Relaxed structures from a DFT study of S substituting for Ni at the (111) twin boundary in MnP-type NiSi

They can include metastable forms and reference structures, such as a clean host or a free molecule. Learned potentials proposed many of the starting structures, and made any amorphous part.

A periodic cell (Ni119SSi120), relaxed in r2SCAN with the first 42 atoms held:
240
Lattice="10.3848 6.2326 0 -7.9396 6.2326 0 0 0 25.4229" pbc="T T T"
Ni 0.103 1.314 0
Ni -0.793 5.013 0
Ni 5.316 5.013 0
Ni -1.729 7.547 0
Ni 4.38 7.547 0
Ni 3.484 11.246 0
Si -4.029 7.242 1.133
Si 2.079 7.241 1.133
Si 8.188 7.241 1.133
Ni 2.18 2.553 1.3
Si -0.035 3.245 1.3
Si -2.482 4.264 1.333
Si 3.626 4.264 1.333
Ni 0.349 8.785 1.3
Ni 6.457 8.785 1.3
Si -1.867 9.478 1.3
Si 4.241 9.478 1.3
Si 1.794 10.497 1.333
Ni -4.705 5.041 1.553
Ni 1.403 5.041 1.553
Ni 7.512 5.041 1.553
Si -6.441 6.582 1.653
Si -0.333 6.581 1.653
Si 5.776 6.581 1.653
Si -6.441 6.582 23.769
Si -0.333 6.581 23.769
Si 5.776 6.581 23.769
Ni -4.705 5.041 23.87
Ni 1.403 5.041 23.87
Ni 7.512 5.041 23.87
Ni 2.18 2.553 24.123
Si -0.035 3.245 24.123
Si -2.482 4.264 24.09
Si 3.626 4.264 24.09
Ni 0.349 8.785 24.123
Ni 6.457 8.785 24.123
Si -1.867 9.478 24.123
Si 4.241 9.478 24.123
Si 1.794 10.497 24.09
Si -4.029 7.242 24.29
Si 2.079 7.241 24.29
Si 8.188 7.241 24.29
Ni -2.552 6.248 2.479
Ni 3.559 6.247 2.484
Ni 9.665 6.245 2.479
Ni -1.693 2.522 2.751
Ni -3.528 8.761 2.754
Ni 2.586 8.758 2.758
Si 2.143 2.176 3.501
Si 0.318 8.402 3.499
Si 6.419 8.403 3.499
Ni 0.433 3.697 3.67
Ni -1.394 9.925 3.665
Ni 4.708 9.926 3.669
Si -4.285 5.479 3.806
Si 1.833 5.477 3.812
Si 7.935 5.476 3.806
Si -1.822 4.495 3.862
Si 4.296 4.498 3.889
Si 2.459 10.732 3.881
Ni -6.515 6.243 3.996
Ni -0.402 6.237 3.987
Ni 5.703 6.241 4.006
Si -0.296 1.535 4.234
Si -2.125 7.771 4.225
Si 3.982 7.768 4.248
Ni -4.38 7.479 4.981
Ni 1.73 7.477 4.992
Ni 7.833 7.472 4.987
Ni -3.53 3.729 5.222
Ni 2.588 3.734 5.239
Ni 0.747 9.962 5.238
Si -1.513 9.663 5.95
Si 0.327 3.429 5.952
Si 4.613 9.662 5.961
Ni -1.385 4.956 6.121
Ni 4.723 4.957 6.189
Ni 2.907 11.198 6.155
Si -6.092 6.737 6.313
Si 0.001 6.721 6.292
Si 6.117 6.726 6.322
Si -3.645 5.721 6.369
Si 2.471 5.724 6.389
Si 8.574 5.718 6.375
Ni -0.414 1.248 6.511
Ni -2.239 7.473 6.495
Ni 3.869 7.492 6.534
Si -2.11 2.797 6.732
Si 2.172 9.037 6.74
Si 3.983 2.781 6.763
Ni 1.728 2.499 7.47
Ni -0.107 8.709 7.475
Ni 6.027 8.723 7.47
Ni -5.334 4.985 7.717
Ni 0.728 4.996 7.723
Ni 6.858 4.962 7.727
Si -1.507 4.666 8.412
Si 2.796 10.924 8.436
Si 4.607 4.686 8.482
Ni -3.225 6.221 8.699
Ni 2.917 6.223 8.716
Ni 8.979 6.195 8.668
Si -1.963 8.111 8.676
Si 0.037 1.641 8.783
Si 0.78 7.019 8.768
Si 4.322 7.971 8.823
Si -5.462 6.972 8.902
Si 6.763 6.974 8.899
Ni -2.226 2.522 9.013
Ni 2.082 8.791 9.04
Ni 3.832 2.544 9.083
Si -3.895 4.081 9.22
Si 2.143 4.088 9.219
Si 0.352 10.285 9.213
Ni -0.072 3.584 9.841
Ni 4.215 9.952 9.932
Ni 5.987 3.717 10.007
Ni -7.186 6.17 10.202
Ni 5.019 6.23 10.238
S -0.611 6.704 10.484
Si 8.92 5.971 11.028
Si -3.371 5.905 11.097
Si 2.769 5.906 11.073
Ni 7.167 7.482 11.143
Ni -5.088 7.446 11.195
Si 0.64 1.921 11.348
Ni 1.193 7.583 11.294
Si -1.769 3.041 11.376
Si 4.263 3.017 11.429
Ni -3.987 3.707 11.431
Ni 2.03 3.72 11.419
Si 4.955 8.221 11.389
Si 2.579 9.331 11.418
Ni 0.346 10.049 11.423
Si 0.024 4.909 11.615
Si -5.739 5.221 11.596
Si 6.515 5.307 11.592
Si -1.171 8.495 11.669
Ni -1.057 1.259 12.712
Ni 4.168 4.939 12.714
Ni -2.905 7.477 12.742
Ni 3.259 7.486 12.722
Ni 2.359 11.208 12.738
Ni -2.035 4.873 12.827
Si 0.363 5.282 13.84
Si -5.765 5.239 13.861
Si 6.447 5.232 13.858
Si 0.625 1.985 14.047
Si 4.271 3.018 14.041
Ni -4.044 3.696 14.033
Ni 2.058 3.708 14.002
Si 2.466 9.247 14.018
Ni 0.222 9.898 13.991
Si -1.834 2.956 14.058
Si -1.22 8.172 14.145
Si 4.919 8.21 14.069
Ni -5.095 7.444 14.26
Ni 1.039 7.44 14.267
Ni 7.127 7.419 14.296
Si -3.364 5.911 14.413
Si 2.772 5.899 14.36
Si 8.865 5.889 14.36
Ni -7.237 6.229 15.204
Ni -1.118 6.199 15.245
Ni 4.982 6.225 15.22
Ni -0.154 3.725 15.467
Ni 5.954 3.707 15.486
Ni 4.135 9.95 15.483
Si -3.983 4.053 16.242
Si 2.122 4.059 16.212
Si 0.293 10.289 16.207
Ni -2.268 2.529 16.407
Ni 3.834 2.539 16.399
Ni 2.009 8.775 16.383
Si -5.497 6.987 16.526
Si 0.617 6.996 16.539
Si 6.717 6.986 16.546
Si -0.022 1.745 16.598
Si -1.861 7.967 16.638
Si 4.257 7.976 16.618
Ni -3.27 6.22 16.745
Ni 2.843 6.228 16.711
Ni 8.952 6.222 16.71
Si -1.547 4.685 16.982
Si 4.559 4.7 16.976
Si 2.734 10.934 16.965
Ni -5.396 4.991 17.718
Ni 0.717 4.994 17.704
Ni 6.824 4.984 17.707
Ni 1.696 2.497 17.954
Ni -0.131 8.731 17.962
Ni 5.975 8.726 17.976
Si -2.149 2.8 18.689
Si 3.957 2.797 18.683
Si 2.129 9.032 18.672
Ni -0.443 1.271 18.885
Ni -2.274 7.498 18.904
Ni 3.835 7.501 18.895
Si -3.671 5.732 19.048
Si 2.443 5.734 19.029
Si 8.549 5.735 19.027
Si -6.128 6.742 19.114
Si -0.015 6.738 19.114
Si 6.091 6.731 19.118
Ni -1.409 4.971 19.26
Ni 4.696 4.968 19.258
Ni 2.864 11.204 19.251
Si 0.298 3.442 19.467
Si -1.535 9.672 19.474
Si 4.569 9.675 19.476
Ni -3.553 3.742 20.195
Ni 2.554 3.744 20.187
Ni 0.726 9.978 20.182
Ni -4.4 7.483 20.442
Ni 1.712 7.482 20.436
Ni 7.817 7.48 20.438
Si -0.311 1.537 21.175
Si -2.141 7.772 21.184
Si 3.968 7.77 21.18
Ni -6.528 6.246 21.424
Ni -0.418 6.246 21.424
Ni 5.689 6.242 21.426
Si -1.83 4.5 21.54
Si 4.277 4.498 21.538
Si 2.446 10.732 21.535
Si -4.296 5.484 21.622
Si 1.813 5.484 21.617
Si 7.923 5.482 21.616
Ni 0.419 3.698 21.753
Ni -1.41 9.931 21.758
Ni 4.696 9.93 21.759
Si 2.129 2.179 21.924
Si 0.303 8.413 21.921
Si 6.407 8.408 21.925
Ni -1.699 2.528 22.668
Ni -3.533 8.761 22.67
Ni 2.576 8.761 22.669
Ni -2.555 6.248 22.941
Ni 3.552 6.247 22.939
Ni 9.661 6.247 22.938

A periodic cell (Ni119SSi120), relaxed in r2SCAN with the first 42 atoms held:
240
Lattice="10.3848 6.2326 0 -7.9396 6.2326 0 0 0 25.4229" pbc="T T T"
Ni 0.103 1.314 0
Ni -0.793 5.013 0
Ni 5.316 5.013 0
Ni -1.729 7.547 0
Ni 4.38 7.547 0
Ni 3.484 11.246 0
Si -4.029 7.242 1.133
Si 2.079 7.241 1.133
Si 8.188 7.241 1.133
Ni 2.18 2.553 1.3
Si -0.035 3.245 1.3
Si -2.482 4.264 1.333
Si 3.626 4.264 1.333
Ni 0.349 8.785 1.3
Ni 6.457 8.785 1.3
Si -1.867 9.478 1.3
Si 4.241 9.478 1.3
Si 1.794 10.497 1.333
Ni -4.705 5.041 1.553
Ni 1.403 5.041 1.553
Ni 7.512 5.041 1.553
Si -6.441 6.582 1.653
Si -0.333 6.581 1.653
Si 5.776 6.581 1.653
Si -6.441 6.582 23.769
Si -0.333 6.581 23.769
Si 5.776 6.581 23.769
Ni -4.705 5.041 23.87
Ni 1.403 5.041 23.87
Ni 7.512 5.041 23.87
Ni 2.18 2.553 24.123
Si -0.035 3.245 24.123
Si -2.482 4.264 24.09
Si 3.626 4.264 24.09
Ni 0.349 8.785 24.123
Ni 6.457 8.785 24.123
Si -1.867 9.478 24.123
Si 4.241 9.478 24.123
Si 1.794 10.497 24.09
Si -4.029 7.242 24.29
Si 2.079 7.241 24.29
Si 8.188 7.241 24.29
Ni -2.552 6.247 2.482
Ni 3.556 6.247 2.481
Ni 9.663 6.248 2.482
Ni -1.698 2.529 2.756
Ni -3.526 8.759 2.755
Ni 2.581 8.757 2.756
Si 2.139 2.176 3.497
Si 0.308 8.406 3.5
Si 6.416 8.406 3.5
Ni 0.429 3.697 3.661
Ni -1.402 9.928 3.667
Ni 4.705 9.925 3.666
Si -4.287 5.476 3.802
Si 1.82 5.484 3.804
Si 7.93 5.479 3.806
Si -1.822 4.5 3.889
Si 4.286 4.5 3.883
Si 2.454 10.73 3.877
Ni -6.52 6.241 3.991
Ni -0.413 6.244 4.004
Ni 5.699 6.241 3.998
Si -0.302 1.538 4.239
Si -2.132 7.769 4.245
Si 3.974 7.764 4.244
Ni -4.384 7.476 4.975
Ni 1.717 7.479 4.992
Ni 7.829 7.478 4.985
Ni -3.539 3.738 5.238
Ni 2.566 3.743 5.228
Ni 0.743 9.97 5.231
Si 0.303 3.44 5.942
Si 4.586 9.653 5.947
Si -1.513 9.67 5.952
Ni -1.403 4.968 6.181
Ni 4.715 4.966 6.17
Ni 2.881 11.19 6.158
Si -6.115 6.727 6.287
Si -0.002 6.723 6.319
Si 6.11 6.726 6.309
Si -3.647 5.733 6.385
Si 2.459 5.728 6.389
Si 8.569 5.727 6.385
Ni -0.428 1.266 6.521
Ni -2.26 7.501 6.54
Ni 3.852 7.491 6.532
Si -2.132 2.797 6.747
Si 3.979 2.804 6.715
Si 2.15 9.026 6.744
Ni 1.715 2.494 7.437
Ni -0.103 8.716 7.451
Ni 5.996 8.712 7.459
Ni -5.367 4.967 7.693
Ni 0.74 4.974 7.708
Ni 6.85 4.975 7.718
Si 2.767 10.91 8.446
Si -1.515 4.707 8.475
Si 4.6 4.675 8.463
Ni -3.251 6.228 8.717
Ni 2.866 6.204 8.709
Ni 8.984 6.211 8.691
Si 0.001 1.738 8.806
Si -5.496 6.978 8.796
Si 4.287 7.939 8.819
Si -1.803 7.963 8.823
Si 0.625 6.972 8.897
Si 6.751 6.973 8.888
Ni -2.24 2.527 9.027
Ni 3.89 2.509 8.978
Ni 2.041 8.755 9.027
Si -3.964 4.029 9.185
Si 2.15 4.03 9.195
Si 0.327 10.272 9.193
Ni 4.165 9.916 9.94
Ni -0.133 3.699 9.952
Ni 5.999 3.664 9.996
Ni -7.199 6.212 10.18
Ni 5.022 6.183 10.223
Ni -1.132 6.263 10.263
Si -3.256 5.781 11.022
Si 2.783 5.875 11.044
Si 8.927 5.881 11.031
Ni -5.045 7.382 10.993
Ni 1.09 7.425 11.124
Ni 7.166 7.401 11.133
Si 4.193 3.2 11.248
Si 0.649 1.942 11.384
Si -1.779 2.936 11.406
Ni -4.01 3.657 11.404
Ni 2.011 3.701 11.403
Si 4.947 8.168 11.373
Si 2.525 9.206 11.412
Ni 0.34 9.921 11.39
Si -1.086 8.196 11.493
Si -5.763 5.197 11.568
Si 0.33 5.243 11.583
Si 6.527 5.219 11.582
Ni -1.034 1.174 12.711
Ni -1.892 4.822 12.707
Ni 4.157 4.94 12.713
Ni 3.262 7.434 12.712
S -3.737 7.56 12.715
Ni 2.37 11.139 12.71
Si 0.326 5.244 13.84
Si 6.525 5.22 13.841
Si -5.766 5.198 13.856
Si -1.086 8.194 13.928
Si 0.647 1.942 14.04
Si -1.781 2.938 14.014
Ni -4.012 3.659 14.017
Ni 2.008 3.703 14.019
Si 4.946 8.17 14.049
Si 2.523 9.206 14.009
Ni 0.338 9.921 14.031
Si 4.189 3.197 14.173
Ni 1.089 7.425 14.299
Ni 7.165 7.402 14.289
Si -3.257 5.784 14.395
Si 2.781 5.876 14.379
Si 8.926 5.88 14.389
Ni -5.052 7.38 14.434
Ni -7.202 6.213 15.245
Ni 5.02 6.184 15.2
Ni -1.134 6.264 15.161
Ni 5.995 3.664 15.424
Ni -0.135 3.7 15.471
Ni 4.163 9.917 15.482
Si -3.966 4.03 16.236
Si 2.148 4.03 16.227
Si 0.325 10.271 16.229
Ni -2.242 2.529 16.393
Ni 3.888 2.51 16.444
Ni 2.039 8.756 16.395
Si 0.623 6.973 16.526
Si 6.749 6.974 16.534
Si -0.002 1.739 16.618
Si -5.498 6.979 16.63
Si 4.285 7.94 16.604
Si -1.806 7.963 16.599
Ni -3.253 6.229 16.704
Ni 2.864 6.204 16.715
Ni 8.982 6.211 16.731
Si -1.516 4.708 16.948
Si 4.598 4.675 16.959
Si 2.764 10.909 16.977
Ni -5.368 4.967 17.73
Ni 0.739 4.974 17.715
Ni 6.849 4.976 17.703
Ni 1.713 2.494 17.986
Ni -0.105 8.717 17.972
Ni 5.994 8.712 17.963
Si -2.132 2.798 18.674
Si 3.978 2.804 18.708
Si 2.148 9.026 18.679
Ni -0.43 1.266 18.902
Ni -2.261 7.501 18.884
Ni 3.85 7.491 18.891
Si -3.649 5.734 19.037
Si 2.458 5.728 19.034
Si 8.567 5.727 19.037
Si -6.116 6.727 19.136
Si -0.003 6.724 19.104
Si 6.108 6.727 19.113
Ni -1.405 4.969 19.241
Ni 4.714 4.967 19.252
Ni 2.879 11.191 19.264
Si 0.301 3.44 19.481
Si -1.514 9.671 19.471
Si 4.584 9.655 19.476
Ni -3.54 3.738 20.184
Ni 2.565 3.743 20.195
Ni 0.742 9.971 20.193
Ni -4.386 7.476 20.448
Ni 1.716 7.479 20.432
Ni 7.827 7.478 20.437
Si -0.302 1.539 21.183
Si -2.133 7.77 21.177
Si 3.973 7.765 21.179
Ni -6.521 6.241 21.431
Ni -0.414 6.244 21.418
Ni 5.698 6.241 21.424
Si -1.822 4.5 21.532
Si 4.286 4.5 21.54
Si 2.454 10.73 21.545
Si -4.287 5.476 21.62
Si 1.819 5.484 21.619
Si 7.929 5.479 21.617
Ni 0.428 3.697 21.763
Ni -1.403 9.928 21.756
Ni 4.704 9.926 21.757
Si 2.138 2.176 21.926
Si 0.307 8.407 21.923
Si 6.415 8.407 21.923
Ni -1.698 2.529 22.668
Ni -3.527 8.76 22.668
Ni 2.581 8.757 22.668
Ni -2.552 6.247 22.94
Ni 3.557 6.247 22.942
Ni 9.663 6.248 22.939

A periodic cell (Ni119SSi120), relaxed in r2SCAN with the first 42 atoms held:
240
Lattice="10.3848 6.2326 0 -7.9396 6.2326 0 0 0 25.4229" pbc="T T T"
Ni 0.103 1.314 0
Ni -0.793 5.013 0
Ni 5.316 5.013 0
Ni -1.729 7.547 0
Ni 4.38 7.547 0
Ni 3.484 11.246 0
Si -4.029 7.242 1.133
Si 2.079 7.241 1.133
Si 8.188 7.241 1.133
Ni 2.18 2.553 1.3
Si -0.035 3.245 1.3
Si -2.482 4.264 1.333
Si 3.626 4.264 1.333
Ni 0.349 8.785 1.3
Ni 6.457 8.785 1.3
Si -1.867 9.478 1.3
Si 4.241 9.478 1.3
Si 1.794 10.497 1.333
Ni -4.705 5.041 1.553
Ni 1.403 5.041 1.553
Ni 7.512 5.041 1.553
Si -6.441 6.582 1.653
Si -0.333 6.581 1.653
Si 5.776 6.581 1.653
Si -6.441 6.582 23.769
Si -0.333 6.581 23.769
Si 5.776 6.581 23.769
Ni -4.705 5.041 23.87
Ni 1.403 5.041 23.87
Ni 7.512 5.041 23.87
Ni 2.18 2.553 24.123
Si -0.035 3.245 24.123
Si -2.482 4.264 24.09
Si 3.626 4.264 24.09
Ni 0.349 8.785 24.123
Ni 6.457 8.785 24.123
Si -1.867 9.478 24.123
Si 4.241 9.478 24.123
Si 1.794 10.497 24.09
Si -4.029 7.242 24.29
Si 2.079 7.241 24.29
Si 8.188 7.241 24.29
Ni 9.665 6.25 2.482
Ni -2.551 6.251 2.482
Ni 3.56 6.252 2.474
Ni 2.584 8.767 2.749
Ni -1.693 2.529 2.752
Ni -3.524 8.758 2.757
Si 2.146 2.178 3.504
Si 0.304 8.417 3.493
Si 6.419 8.418 3.498
Ni 0.436 3.698 3.659
Ni -1.406 9.93 3.676
Ni 4.707 9.941 3.664
Si -4.284 5.49 3.804
Si 1.824 5.489 3.796
Si 7.931 5.48 3.802
Si -1.817 4.503 3.881
Si 4.286 4.503 3.875
Si 2.459 10.736 3.888
Ni -6.519 6.248 4.006
Ni -0.408 6.25 3.987
Ni 5.701 6.246 3.99
Si -0.299 1.543 4.24
Si 3.99 7.783 4.231
Si -2.13 7.767 4.255
Ni -4.38 7.479 4.989
Ni 1.744 7.51 4.95
Ni 7.831 7.484 4.975
Ni 2.575 3.746 5.233
Ni -3.545 3.76 5.231
Ni 0.747 9.972 5.234
Si 0.318 3.443 5.949
Si 4.582 9.692 5.948
Si -1.508 9.659 5.958
Ni 4.727 4.965 6.148
Ni -1.384 4.979 6.165
Ni 2.869 11.208 6.189
Si 2.496 5.769 6.335
Si -6.111 6.743 6.312
Si 6.112 6.735 6.294
Si 0.022 6.758 6.27
Si -3.651 5.738 6.414
Si 8.549 5.728 6.377
Ni -0.451 1.278 6.527
Ni 3.872 7.519 6.519
Ni -2.25 7.496 6.558
Si -2.139 2.828 6.706
Si 3.981 2.799 6.741
Si 2.143 9.025 6.752
Ni 5.979 8.73 7.447
Ni 1.719 2.505 7.472
Ni -0.112 8.707 7.471
Ni 0.799 5.022 7.614
Ni -5.385 4.995 7.726
Ni 6.835 4.979 7.71
Si 4.579 4.716 8.434
Si -1.411 4.87 8.466
Si 2.743 10.914 8.481
Si 0.07 1.579 8.748
Ni 2.85 6.245 8.688
Ni 8.945 6.194 8.697
Ni -3.242 6.232 8.759
Si -1.825 8.008 8.846
Si 4.259 7.989 8.813
Ni -2.338 2.499 8.921
Si 0.602 6.931 8.912
Si -5.473 6.995 8.887
Si 6.692 6.954 8.879
Ni 3.884 2.543 9.021
Ni 2.005 8.748 9.038
Si -3.978 4.054 9.197
Si 2.199 4.086 9.162
Si 0.305 10.275 9.212
S -0.575 3.312 9.948
Ni 5.975 3.759 9.937
Ni 4.13 9.951 9.968
Ni 4.972 6.225 10.212
Ni -7.216 6.255 10.274
Ni -1.14 6.342 10.318
Si 2.761 5.9 11.039
Si -3.29 5.831 11.096
Si 8.868 5.911 11.056
Ni -4.968 7.418 11.09
Ni 7.099 7.404 11.137
Ni 1.031 7.442 11.167
Si 4.346 3.012 11.404
Ni -4.063 3.673 11.402
Ni 2.116 3.729 11.401
Si 4.886 8.194 11.368
Si -1.188 8.302 11.419
Si 2.467 9.228 11.413
Ni 0.274 9.961 11.429
Si -5.737 5.247 11.598
Si 6.439 5.23 11.587
Si 0.362 5.264 11.61
Si -1.969 2.899 11.653
Si 0.961 1.826 11.81
Ni 4.157 4.917 12.722
Ni -2.856 7.445 12.717
Ni 3.218 7.444 12.716
Ni 2.332 11.156 12.721
Ni -0.998 1.194 12.76
Ni -1.894 4.898 12.76
Si -5.755 5.184 13.863
Si 0.367 5.191 13.889
Si 6.474 5.21 13.851
Si 4.306 2.978 14.012
Ni 2.084 3.646 14.027
Ni -4.006 3.66 14.018
Si 4.925 8.181 14.049
Si 2.473 9.211 14.02
Ni 0.258 9.887 14.015
Si -1.785 2.967 14.132
Si -1.188 8.181 14.073
Si 0.621 1.926 14.227
Ni -5.095 7.405 14.233
Ni 1.036 7.395 14.261
Ni 7.154 7.401 14.309
Si -3.345 5.876 14.373
Si 2.777 5.859 14.377
Si 8.884 5.854 14.394
Ni -1.12 6.194 15.213
Ni 4.994 6.195 15.205
Ni -7.207 6.155 15.271
Ni -0.124 3.686 15.533
Ni 5.97 3.686 15.474
Ni 4.141 9.908 15.485
Si -3.966 4.034 16.224
Si 2.151 4.042 16.233
Si 0.304 10.256 16.224
Ni -2.26 2.507 16.436
Ni 3.852 2.518 16.384
Ni 2.019 8.738 16.395
Si -5.467 6.97 16.529
Si 0.624 6.958 16.526
Si 6.727 6.955 16.544
Si -1.842 7.949 16.614
Si 4.272 7.939 16.608
Si -0.016 1.693 16.667
Ni -3.249 6.201 16.726
Ni 2.859 6.201 16.727
Ni 8.954 6.184 16.743
Si -1.536 4.68 16.995
Si 4.586 4.679 16.97
Si 2.737 10.882 16.992
Ni -5.383 4.969 17.705
Ni 0.731 4.965 17.719
Ni 6.839 4.96 17.718
Ni 1.716 2.473 17.974
Ni -0.122 8.699 17.964
Ni 5.985 8.704 17.963
Si -2.138 2.783 18.706
Si 3.974 2.781 18.675
Si 2.137 9.006 18.684
Ni -0.434 1.243 18.917
Ni -2.262 7.481 18.895
Ni 3.849 7.482 18.896
Si -3.659 5.716 19.036
Si 2.455 5.718 19.038
Si 8.557 5.71 19.05
Si -6.115 6.712 19.117
Si -0.004 6.714 19.116
Si 6.102 6.716 19.12
Ni 4.71 4.95 19.256
Ni -1.4 4.953 19.271
Ni 2.877 11.179 19.267
Si 0.309 3.422 19.482
Si -1.524 9.65 19.475
Si 4.585 9.654 19.471
Ni -3.546 3.731 20.197
Ni 2.569 3.728 20.187
Ni 0.734 9.954 20.193
Ni -4.393 7.469 20.435
Ni 1.717 7.466 20.44
Ni 7.824 7.465 20.448
Si -0.303 1.53 21.192
Si -2.136 7.76 21.18
Si 3.972 7.761 21.181
Ni -6.522 6.234 21.428
Ni -0.413 6.234 21.427
Ni 5.695 6.234 21.427
Si -1.826 4.494 21.546
Si 4.284 4.492 21.539
Si 2.45 10.724 21.543
Si -4.291 5.475 21.62
Si 1.821 5.471 21.618
Si 7.926 5.467 21.622
Ni 0.427 3.689 21.763
Ni -1.406 9.917 21.76
Ni 4.701 9.922 21.756
Si 2.139 2.168 21.924
Si 0.305 8.397 21.926
Si 6.411 8.401 21.927
Ni -1.698 2.523 22.672
Ni -3.529 8.756 22.667
Ni 2.58 8.755 22.669
Ni -2.555 6.245 22.94
Ni 3.554 6.243 22.94
Ni 9.661 6.242 22.941
